Relaxed crystal structures

TmTi2Pd9 (P4/mmm), relaxed in r2SCAN:
{"group": "P4/mmm", "cell": {"a": 3.949, "c": 11.813}, "sites": [["Tm", "1a", 0, 0, 0], ["Ti", "2g", 0, 0, 0.3348], ["Pd", "1c", 0.5, 0.5, 0], ["Pd", "2e", 0, 0.5, 0.5], ["Pd", "2h", 0.5, 0.5, 0.3389], ["Pd", "4i", 0, 0.5, 0.1785]]}

Ti2Pd9Pb (P4/mmm), relaxed in r2SCAN:
{"group": "P4/mmm", "cell": {"a": 3.948, "c": 11.896}, "sites": [["Ti", "2g", 0, 0, 0.3377], ["Pd", "1c", 0.5, 0.5, 0], ["Pd", "2e", 0, 0.5, 0.5], ["Pd", "2h", 0.5, 0.5, 0.3394], ["Pd", "4i", 0, 0.5, 0.1815], ["Pb", "1a", 0, 0, 0]]}

Ti2Pd9Tl (P4/mmm), relaxed in r2SCAN:
{"group": "P4/mmm", "cell": {"a": 3.94, "c": 11.882}, "sites": [["Ti", "2g", 0, 0, 0.3338], ["Pd", "1c", 0.5, 0.5, 0], ["Pd", "2e", 0, 0.5, 0.5], ["Pd", "2h", 0.5, 0.5, 0.3392], ["Pd", "4i", 0, 0.5, 0.1804], ["Tl", "1a", 0, 0, 0]]}

Ti2Pd5Ag4Pb (P4/mmm), relaxed in r2SCAN:
{"group": "P4/mmm", "cell": {"a": 3.931, "c": 12.898}, "sites": [["Ti", "2g", 0, 0, 0.3545], ["Pd", "1c", 0.5, 0.5, 0], ["Pd", "2e", 0, 0.5, 0.5], ["Pd", "2h", 0.5, 0.5, 0.3466], ["Ag", "4i", 0, 0.5, 0.1855], ["Pb", "1a", 0, 0, 0]]}

TiPd7Pb2 (I4/mmm), relaxed in r2SCAN:
{"group": "I4/mmm", "cell": {"a": 3.958, "c": 21.959}, "sites": [["Ti", "2a", 0, 0, 0], ["Pd", "2b", 0, 0, 0.5], ["Pd", "8g", 0, 0.5, 0.0848], ["Pb", "4e", 0, 0, 0.1948], ["Pd", "4e", 0, 0, 0.3256]]}
